Relaxed crystal structures

BaNbO2N (Pmc21), relaxed in r2SCAN+rVV10:
{"group": "Pmc2_1", "cell": {"a": 4.037, "b": 5.931, "c": 5.934}, "sites": [["Ba", "2a", 0, 0.7304, 0.012], ["Nb", "2b", 0.5, 0.2257, 0.0263], ["O", "2a", 0, 0.2538, -0.0162], ["O", "2b", 0.5, 0.4891, 0.2262], ["N", "2b", 0.5, 0.0003, 0.24]]}

TaNbO2I4 (Cm), relaxed in r2SCAN+rVV10:
{"group": "Cm", "cell": {"a": 15.404, "b": 3.865, "c": 7.501, "beta": 105.33}, "sites": [["Nb", "2a", 0.0005, 0, 0.294], ["Ta", "2a", 0.9995, 0, 0.7072], ["O", "2a", 0.5007, 0, 0.2883], ["O", "2a", 0.4993, 0, 0.7136], ["I", "2a", 0.127, 0, 0.0677], ["I", "2a", 0.8732, 0, 0.9322], ["I", "2a", 0.1545, 0, 0.5892], ["I", "2a", 0.8454, 0, 0.4173]]}

Ba2IrNbO6 (Fm-3m), relaxed in r2SCAN+rVV10:
{"group": "Fm-3m", "cell": {"a": 8.088}, "sites": [["Ba", "8c", 0.25, 0.25, 0.25], ["Nb", "4a", 0, 0, 0], ["Ir", "4b", 0.5, 0.5, 0.5], ["O", "24e", 0.246, 0, 0]]}

RhNbO4 (I41md), relaxed in r2SCAN+rVV10:
{"group": "I4_1md", "cell": {"a": 6.685, "c": 5.978}, "sites": [["Nb", "4a", 0, 0, 0], ["Rh", "4a", 0, 0, 0.4829], ["O", "8b", 0, 0.3042, -0.0098], ["O", "8b", 0, 0.2954, 0.4734]]}

Ba2IrNbO6 (P4/mmm), relaxed in r2SCAN:
{"group": "P4/mmm", "cell": {"a": 4.105, "c": 7.994}, "sites": [["Ba", "2h", 0.5, 0.5, 0.2684], ["Nb", "1a", 0, 0, 0], ["Ir", "1b", 0, 0, 0.5], ["O", "2f", 0, 0.5, 0], ["O", "2e", 0, 0.5, 0.5], ["O", "2g", 0, 0, 0.2438]]}

IrNbO2Cl4 (C2/m), relaxed in r2SCAN+rVV10:
{"group": "C2/m", "cell": {"a": 7.622, "b": 6.537, "c": 6.874, "beta": 106.6}, "sites": [["Nb", "2a", 0, 0, 0], ["Ir", "2b", 0, 0.5, 0], ["O", "4i", 0.2406, 0, -0.0002], ["Cl", "8j", 0.07, 0.2637, 0.2712]]}

TaNbO2Cl4 (Cm), relaxed in r2SCAN+rVV10:
{"group": "Cm", "cell": {"a": 12.95, "b": 3.83, "c": 6.682, "beta": 105.58}, "sites": [["Nb", "2a", 0, 0, 0.279], ["Ta", "2a", -0.0003, 0, 0.7159], ["O", "2a", 0.5018, 0, 0.2654], ["O", "2a", 0.4982, 0, 0.7243], ["Cl", "2a", 0.1349, 0, 0.063], ["Cl", "2a", 0.865, 0, 0.9254], ["Cl", "2a", 0.156, 0, 0.5834], ["Cl", "2a", 0.8436, 0, 0.4179]]}

Ba2IrNbO6 (P4/mmm), relaxed in r2SCAN:
{"group": "P4/mmm", "cell": {"a": 5.68, "c": 4.161}, "sites": [["Ba", "2e", 0, 0.5, 0.5], ["Nb", "1a", 0, 0, 0], ["Ir", "1c", 0.5, 0.5, 0], ["O", "1b", 0, 0, 0.5], ["O", "1d", 0.5, 0.5, 0.5], ["O", "4j", 0.2446, 0.2446, 0]]}

NaRh2NbO6 (C2/m), relaxed in r2SCAN:
{"group": "C2/m", "cell": {"a": 5.296, "b": 9.016, "c": 5.787, "beta": 103.6}, "sites": [["Nb", "2a", 0, 0, 0], ["Rh", "4g", 0, 0.3316, 0], ["Na", "2d", 0, 0.5, 0.5], ["O", "4i", 0.7176, 0, 0.1843], ["O", "8j", 0.2163, 0.1617, 0.1878]]}

Sr2IrNbO6 (I4/m), relaxed in r2SCAN+rVV10:
{"group": "I4/m", "cell": {"a": 5.591, "c": 8.004}, "sites": [["Sr", "4d", 0, 0.5, 0.25], ["Nb", "2a", 0, 0, 0], ["Ir", "2b", 0, 0, 0.5], ["O", "4e", 0, 0, 0.2468], ["O", "8h", 0.2852, 0.2077, 0]]}
